Relaxed structures from a DFT study of SiH3SiH2SiH2 adsorbed on Ni/Si-terminated NiSi(111) precovered with 2.6 Si per nm²

They can include metastable forms and reference structures, such as a clean host or a free molecule. Learned potentials proposed many of the starting structures, and made any amorphous part.

A slab (H7Ni42Si54), relaxed in rev-vdW-DF2 with the first 51 atoms held:
103
Lattice="12.2077 0 0 -3.6401 9.4845 0 0 0 27.5" pbc="T T F"
Si 10.925 0.632 6
Si 5.643 3.794 6
Si 0.36 6.955 6
Ni 10.224 2.833 6.214
Ni 4.942 5.995 6.214
Ni -0.341 9.156 6.214
Si 5.426 0.475 6.349
Si 0.144 3.637 6.349
Si 7.069 6.798 6.349
Si 1.746 1.488 6.425
Si 8.671 4.65 6.425
Si 3.389 7.811 6.425
Ni 3.874 2.291 6.56
Ni -1.409 5.453 6.56
Ni 5.516 8.614 6.56
Si 8.455 1.331 6.774
Si 3.172 4.492 6.774
Si -2.11 7.654 6.774
Ni 6.365 2.25 7.511
Ni 1.083 5.412 7.511
Ni 8.008 8.573 7.511
Ni -0.119 1.743 7.78
Ni 6.806 4.905 7.78
Ni 1.523 8.066 7.78
Si 9.998 2.662 8.517
Si 4.716 5.824 8.517
Si -0.567 8.985 8.517
Ni 2.372 1.702 8.731
Ni 9.297 4.863 8.731
Ni 4.015 8.025 8.731
Si 6.102 0.357 8.942
Si 4.499 2.505 8.866
Si 0.82 3.518 8.942
Si -0.783 5.667 8.866
Si 7.745 6.68 8.942
Si 6.142 8.828 8.866
Ni 8.229 1.16 9.077
Ni 2.947 4.321 9.077
Ni -2.336 7.483 9.077
Si 0.603 0.2 9.291
Si 7.528 3.361 9.291
Si 2.246 6.522 9.291
Ni 10.721 1.119 10.028
Ni 5.438 4.28 10.028
Ni 0.156 7.441 10.028
Ni 4.236 0.612 10.296
Ni -1.046 3.773 10.296
Ni 5.879 6.934 10.296
Si 2.147 1.531 11.033
Si 9.072 4.692 11.033
Si 3.789 7.854 11.033
Ni 6.728 0.569 11.231
Ni 1.452 3.732 11.238
Ni 8.387 6.882 11.209
Si 8.852 1.326 11.4
Si 5.189 2.387 11.448
Si 3.586 4.515 11.432
Si -1.695 7.681 11.433
Si -0.117 5.537 11.471
Si 6.824 8.696 11.45
Ni 0.383 0.016 11.604
Ni 7.314 3.201 11.631
Ni 2.021 6.343 11.605
Si -0.285 2.229 11.79
Si 6.606 5.399 11.79
Si 1.329 8.554 11.798
Ni 9.822 3.091 12.441
Ni 4.498 6.313 12.552
Ni -0.783 9.479 12.556
Ni 3.326 2.562 12.815
Ni 4.955 8.897 12.824
Ni -1.978 5.723 12.882
Si 8.155 6.702 13.497
Si 6.548 0.347 13.563
Si 1.254 3.512 13.572
Ni 5.739 2.484 13.73
Ni 0.423 5.632 13.739
Ni 7.346 8.817 13.737
Si 9.585 1.23 14.008
Ni -0.447 1.824 13.995
Si 7.915 2.981 14.013
Si 4.315 4.355 14.031
Ni 6.491 4.995 13.993
Si 2.59 6.092 13.986
Si -0.979 7.534 14.012
Ni 1.197 8.153 13.999
Si -2.696 9.278 13.994
Si 4.196 0.884 14.34
Si -1.166 3.999 14.303
Si 5.818 7.201 14.35
Si 2.022 1.711 14.922
Si 8.911 4.947 14.943
Si 3.64 8.017 14.922
H 0.514 4.929 16.785
H -1.469 8.445 16.95
Si 8.812 5.906 17.102
H 7.556 6.717 17.206
H 1.634 6.951 17.528
Si 0.491 6.025 17.799
Si -1.548 7.203 17.779
H 8.689 4.739 18.036
H 0.668 5.42 19.155
H -1.844 7.627 19.188

A slab (H7Ni42Si54), relaxed in rev-vdW-DF2 with the first 51 atoms held:
103
Lattice="12.2077 0 0 -3.6401 9.4845 0 0 0 27.5" pbc="T T F"
Si 10.925 0.632 6
Si 5.643 3.794 6
Si 0.36 6.955 6
Ni 10.224 2.833 6.214
Ni 4.942 5.995 6.214
Ni -0.341 9.156 6.214
Si 5.426 0.475 6.349
Si 0.144 3.637 6.349
Si 7.069 6.798 6.349
Si 1.746 1.488 6.425
Si 8.671 4.65 6.425
Si 3.389 7.811 6.425
Ni 3.874 2.291 6.56
Ni -1.409 5.453 6.56
Ni 5.516 8.614 6.56
Si 8.455 1.331 6.774
Si 3.172 4.492 6.774
Si -2.11 7.654 6.774
Ni 6.365 2.25 7.511
Ni 1.083 5.412 7.511
Ni 8.008 8.573 7.511
Ni -0.119 1.743 7.78
Ni 6.806 4.905 7.78
Ni 1.523 8.066 7.78
Si 9.998 2.662 8.517
Si 4.716 5.824 8.517
Si -0.567 8.985 8.517
Ni 2.372 1.702 8.731
Ni 9.297 4.863 8.731
Ni 4.015 8.025 8.731
Si 6.102 0.357 8.942
Si 4.499 2.505 8.866
Si 0.82 3.518 8.942
Si -0.783 5.667 8.866
Si 7.745 6.68 8.942
Si 6.142 8.828 8.866
Ni 8.229 1.16 9.077
Ni 2.947 4.321 9.077
Ni -2.336 7.483 9.077
Si 0.603 0.2 9.291
Si 7.528 3.361 9.291
Si 2.246 6.522 9.291
Ni 10.721 1.119 10.028
Ni 5.438 4.28 10.028
Ni 0.156 7.441 10.028
Ni 4.236 0.612 10.296
Ni -1.046 3.773 10.296
Ni 5.879 6.934 10.296
Si 2.147 1.531 11.033
Si 9.072 4.692 11.033
Si 3.789 7.854 11.033
Ni 6.737 0.571 11.236
Ni 1.465 3.72 11.2
Ni 8.371 6.891 11.23
Si 8.87 1.359 11.432
Si 3.59 4.52 11.441
Si -0.1 5.534 11.45
Si -1.713 7.649 11.4
Si 6.831 8.71 11.444
Si 5.165 2.375 11.475
Ni 0.389 0.038 11.627
Ni 7.303 3.182 11.609
Ni 2.027 6.339 11.604
Si -0.321 2.237 11.786
Si 6.608 5.393 11.801
Si 1.358 8.551 11.787
Ni -0.74 9.415 12.441
Ni 9.78 3.156 12.562
Ni 4.496 6.32 12.565
Ni -1.969 5.735 12.825
Ni 4.97 8.888 12.812
Ni 3.305 2.563 12.886
Si 1.226 3.542 13.482
Si 6.536 0.35 13.567
Si 8.191 6.672 13.557
Ni 5.705 2.468 13.748
Ni 0.419 5.657 13.735
Ni 7.379 8.809 13.723
Si 9.599 1.195 14.029
Ni -0.435 1.84 13.991
Si 7.87 2.926 13.995
Si 4.304 4.37 14.04
Ni 6.482 4.99 14.004
Si 2.584 6.105 14.005
Si -0.981 7.552 14.003
Ni 1.195 8.145 13.991
Si -2.653 9.3 13.997
Si 4.125 0.838 14.315
Si 5.844 7.207 14.34
Si -1.101 4.043 14.362
Si 1.976 1.775 14.917
Si 8.925 4.856 14.914
Si 3.669 8.025 14.904
H 8.661 7.97 16.738
H 1.336 4.134 16.988
Si 1.782 2.706 17.069
H 11.067 1.596 17.626
H -1.374 8.402 17.73
H 3.111 2.642 17.758
Si -2.849 8.55 17.927
Si 0.225 1.339 18.18
H 8.957 7.778 19.141
H 0.218 1.696 19.635

A slab (H7Ni42Si54), relaxed in rev-vdW-DF2 with the first 51 atoms held:
103
Lattice="12.2077 0 0 -3.6401 9.4845 0 0 0 27.5" pbc="T T F"
Si 10.925 0.632 6
Si 5.643 3.794 6
Si 0.36 6.955 6
Ni 10.224 2.833 6.214
Ni 4.942 5.995 6.214
Ni -0.341 9.156 6.214
Si 5.426 0.475 6.349
Si 0.144 3.637 6.349
Si 7.069 6.798 6.349
Si 1.746 1.488 6.425
Si 8.671 4.65 6.425
Si 3.389 7.811 6.425
Ni 3.874 2.291 6.56
Ni -1.409 5.453 6.56
Ni 5.516 8.614 6.56
Si 8.455 1.331 6.774
Si 3.172 4.492 6.774
Si -2.11 7.654 6.774
Ni 6.365 2.25 7.511
Ni 1.083 5.412 7.511
Ni 8.008 8.573 7.511
Ni -0.119 1.743 7.78
Ni 6.806 4.905 7.78
Ni 1.523 8.066 7.78
Si 9.998 2.662 8.517
Si 4.716 5.824 8.517
Si -0.567 8.985 8.517
Ni 2.372 1.702 8.731
Ni 9.297 4.863 8.731
Ni 4.015 8.025 8.731
Si 6.102 0.357 8.942
Si 4.499 2.505 8.866
Si 0.82 3.518 8.942
Si -0.783 5.667 8.866
Si 7.745 6.68 8.942
Si 6.142 8.828 8.866
Ni 8.229 1.16 9.077
Ni 2.947 4.321 9.077
Ni -2.336 7.483 9.077
Si 0.603 0.2 9.291
Si 7.528 3.361 9.291
Si 2.246 6.522 9.291
Ni 10.721 1.119 10.028
Ni 5.438 4.28 10.028
Ni 0.156 7.441 10.028
Ni 4.236 0.612 10.296
Ni -1.046 3.773 10.296
Ni 5.879 6.934 10.296
Si 2.147 1.531 11.033
Si 9.072 4.692 11.033
Si 3.789 7.854 11.033
Ni 6.746 0.559 11.202
Ni 1.446 3.731 11.23
Ni 8.379 6.893 11.236
Si 8.87 1.358 11.437
Si 5.182 2.373 11.45
Si 3.57 4.488 11.401
Si -0.092 5.549 11.447
Si -1.695 7.68 11.433
Si 6.807 8.697 11.473
Ni 0.377 0.021 11.606
Ni 7.309 3.178 11.605
Ni 2.032 6.362 11.632
Si -0.314 2.232 11.797
Si 6.641 5.391 11.787
Si 1.321 8.56 11.79
Ni 4.54 6.253 12.443
Ni 9.78 3.157 12.56
Ni -0.784 9.479 12.558
Ni 3.313 2.575 12.825
Ni -1.954 5.724 12.814
Ni 4.946 8.886 12.882
Si 6.511 0.381 13.485
Si 1.264 3.507 13.559
Si 8.181 6.673 13.568
Ni 5.704 2.495 13.736
Ni 0.457 5.646 13.729
Ni 7.346 8.793 13.743
Si 9.586 1.21 14.023
Ni -0.443 1.827 13.997
Si 7.869 2.95 14.005
Si 4.303 4.391 14.007
Ni 6.479 4.984 13.99
Si 2.631 6.139 14.015
Si -0.965 7.518 14.03
Ni 1.213 8.16 13.996
Si -2.695 9.248 13.988
Si -1.085 4.044 14.339
Si 5.765 7.161 14.304
Si 4.181 0.879 14.359
Si 1.999 1.69 14.914
Si 8.95 4.87 14.917
Si 3.629 8.108 14.928
H 8.279 8.112 16.741
H 6.336 0.822 17.047
Si 3.616 9.122 17.059
H 9.913 1.418 17.166
H 6.604 6.626 17.677
Si 9.379 0.224 17.894
Si 7.297 7.939 17.854
H 3.033 8.086 17.973
H 8.041 7.914 19.151
H 9.153 0.624 19.322

A slab (H7Ni42Si54), relaxed in rev-vdW-DF2 with the first 51 atoms held:
103
Lattice="12.2077 0 0 -3.6401 9.4845 0 0 0 27.5" pbc="T T F"
Si 10.925 0.632 6
Si 5.643 3.794 6
Si 0.36 6.955 6
Ni 10.224 2.833 6.214
Ni 4.942 5.995 6.214
Ni -0.341 9.156 6.214
Si 5.426 0.475 6.349
Si 0.144 3.637 6.349
Si 7.069 6.798 6.349
Si 1.746 1.488 6.425
Si 8.671 4.65 6.425
Si 3.389 7.811 6.425
Ni 3.874 2.291 6.56
Ni -1.409 5.453 6.56
Ni 5.516 8.614 6.56
Si 8.455 1.331 6.774
Si 3.172 4.492 6.774
Si -2.11 7.654 6.774
Ni 6.365 2.25 7.511
Ni 1.083 5.412 7.511
Ni 8.008 8.573 7.511
Ni -0.119 1.743 7.78
Ni 6.806 4.905 7.78
Ni 1.523 8.066 7.78
Si 9.998 2.662 8.517
Si 4.716 5.824 8.517
Si -0.567 8.985 8.517
Ni 2.372 1.702 8.731
Ni 9.297 4.863 8.731
Ni 4.015 8.025 8.731
Si 6.102 0.357 8.942
Si 4.499 2.505 8.866
Si 0.82 3.518 8.942
Si -0.783 5.667 8.866
Si 7.745 6.68 8.942
Si 6.142 8.828 8.866
Ni 8.229 1.16 9.077
Ni 2.947 4.321 9.077
Ni -2.336 7.483 9.077
Si 0.603 0.2 9.291
Si 7.528 3.361 9.291
Si 2.246 6.522 9.291
Ni 10.721 1.119 10.028
Ni 5.438 4.28 10.028
Ni 0.156 7.441 10.028
Ni 4.236 0.612 10.296
Ni -1.046 3.773 10.296
Ni 5.879 6.934 10.296
Si 2.147 1.531 11.033
Si 9.072 4.692 11.033
Si 3.789 7.854 11.033
Ni 6.746 0.559 11.202
Ni 1.447 3.731 11.23
Ni 8.379 6.893 11.236
Si 8.87 1.357 11.436
Si 3.57 4.488 11.401
Si -0.092 5.549 11.447
Si -1.695 7.68 11.433
Si 5.182 2.373 11.45
Si 6.808 8.697 11.473
Ni 0.377 0.021 11.606
Ni 7.309 3.178 11.605
Ni 2.033 6.363 11.632
Si -0.314 2.232 11.796
Si 6.641 5.391 11.787
Si 1.321 8.56 11.79
Ni 4.54 6.253 12.443
Ni 9.781 3.156 12.559
Ni -0.784 9.479 12.557
Ni 3.313 2.575 12.825
Ni -1.954 5.724 12.814
Ni 4.946 8.886 12.881
Si 6.512 0.382 13.485
Si 1.264 3.508 13.558
Si 8.182 6.673 13.569
Ni 5.704 2.496 13.736
Ni 0.457 5.646 13.729
Ni 7.346 8.792 13.744
Si 9.586 1.21 14.021
Ni -0.443 1.828 13.996
Si 7.87 2.952 14.005
Si 4.303 4.391 14.008
Ni 6.479 4.984 13.989
Si 2.632 6.14 14.017
Si -0.964 7.518 14.029
Ni 1.214 8.16 13.997
Si -2.694 9.249 13.986
Si -1.086 4.045 14.338
Si 5.765 7.162 14.304
Si 4.181 0.88 14.358
Si 1.999 1.691 14.913
Si 8.95 4.871 14.921
Si 3.631 8.111 14.93
H 8.377 8.301 16.771
H 6.325 0.825 17.042
H 9.88 1.5 17.129
Si 3.625 9.141 17.055
H 6.706 6.73 17.557
Si 7.348 8.052 17.826
Si 9.383 0.295 17.865
H 3.068 8.105 17.985
H 8.028 7.992 19.156
H 9.159 0.697 19.293

A slab (H7Ni42Si54), relaxed in rev-vdW-DF2 with the first 51 atoms held:
103
Lattice="12.2077 0 0 -3.6401 9.4845 0 0 0 27.5" pbc="T T F"
Si 10.925 0.632 6
Si 5.643 3.794 6
Si 0.36 6.955 6
Ni 10.224 2.833 6.214
Ni 4.942 5.995 6.214
Ni -0.341 9.156 6.214
Si 5.426 0.475 6.349
Si 0.144 3.637 6.349
Si 7.069 6.798 6.349
Si 1.746 1.488 6.425
Si 8.671 4.65 6.425
Si 3.389 7.811 6.425
Ni 3.874 2.291 6.56
Ni -1.409 5.453 6.56
Ni 5.516 8.614 6.56
Si 8.455 1.331 6.774
Si 3.172 4.492 6.774
Si -2.11 7.654 6.774
Ni 6.365 2.25 7.511
Ni 1.083 5.412 7.511
Ni 8.008 8.573 7.511
Ni -0.119 1.743 7.78
Ni 6.806 4.905 7.78
Ni 1.523 8.066 7.78
Si 9.998 2.662 8.517
Si 4.716 5.824 8.517
Si -0.567 8.985 8.517
Ni 2.372 1.702 8.731
Ni 9.297 4.863 8.731
Ni 4.015 8.025 8.731
Si 6.102 0.357 8.942
Si 4.499 2.505 8.866
Si 0.82 3.518 8.942
Si -0.783 5.667 8.866
Si 7.745 6.68 8.942
Si 6.142 8.828 8.866
Ni 8.229 1.16 9.077
Ni 2.947 4.321 9.077
Ni -2.336 7.483 9.077
Si 0.603 0.2 9.291
Si 7.528 3.361 9.291
Si 2.246 6.522 9.291
Ni 10.721 1.119 10.028
Ni 5.438 4.28 10.028
Ni 0.156 7.441 10.028
Ni 4.236 0.612 10.296
Ni -1.046 3.773 10.296
Ni 5.879 6.934 10.296
Si 2.147 1.531 11.033
Si 9.072 4.692 11.033
Si 3.789 7.854 11.033
Ni 6.738 0.571 11.235
Ni 1.464 3.72 11.2
Ni 8.369 6.891 11.231
Si 8.871 1.359 11.432
Si 3.589 4.515 11.441
Si -0.099 5.533 11.45
Si -1.714 7.644 11.399
Si 6.834 8.711 11.444
Si 5.168 2.375 11.472
Ni 0.39 0.038 11.629
Ni 7.304 3.182 11.607
Ni 2.027 6.339 11.604
Si -0.321 2.237 11.791
Si 6.609 5.392 11.799
Si 1.36 8.552 11.786
Ni -0.743 9.409 12.434
Ni 9.781 3.156 12.56
Ni 4.496 6.315 12.561
Ni -1.968 5.734 12.825
Ni 4.973 8.887 12.808
Ni 3.309 2.56 12.886
Si 1.232 3.541 13.484
Si 6.542 0.349 13.568
Si 8.192 6.667 13.562
Ni 5.708 2.465 13.742
Ni 0.423 5.653 13.735
Ni 7.384 8.806 13.726
Si 9.605 1.194 14.027
Ni -0.424 1.837 14
Si 7.873 2.925 13.993
Si 4.302 4.368 14.043
Ni 6.479 4.988 13.999
Si 2.588 6.109 14.005
Si -0.976 7.549 14.006
Ni 1.202 8.136 13.988
Si -2.648 9.295 14.011
Si 4.126 0.823 14.29
Si 5.841 7.207 14.329
Si -1.098 4.04 14.36
Si 1.99 1.779 14.921
Si 8.926 4.852 14.918
Si 3.673 8.033 14.913
H 5.206 2.123 16.837
H 1.486 4.16 17.005
Si 2.104 2.795 17.052
H 4.249 6.001 17.174
H 6.506 5.25 17.678
Si 4.342 2.874 17.803
H 1.271 1.935 17.952
Si 5.064 5.098 18.041
H 4.427 2.173 19.124
H 4.875 5.518 19.463
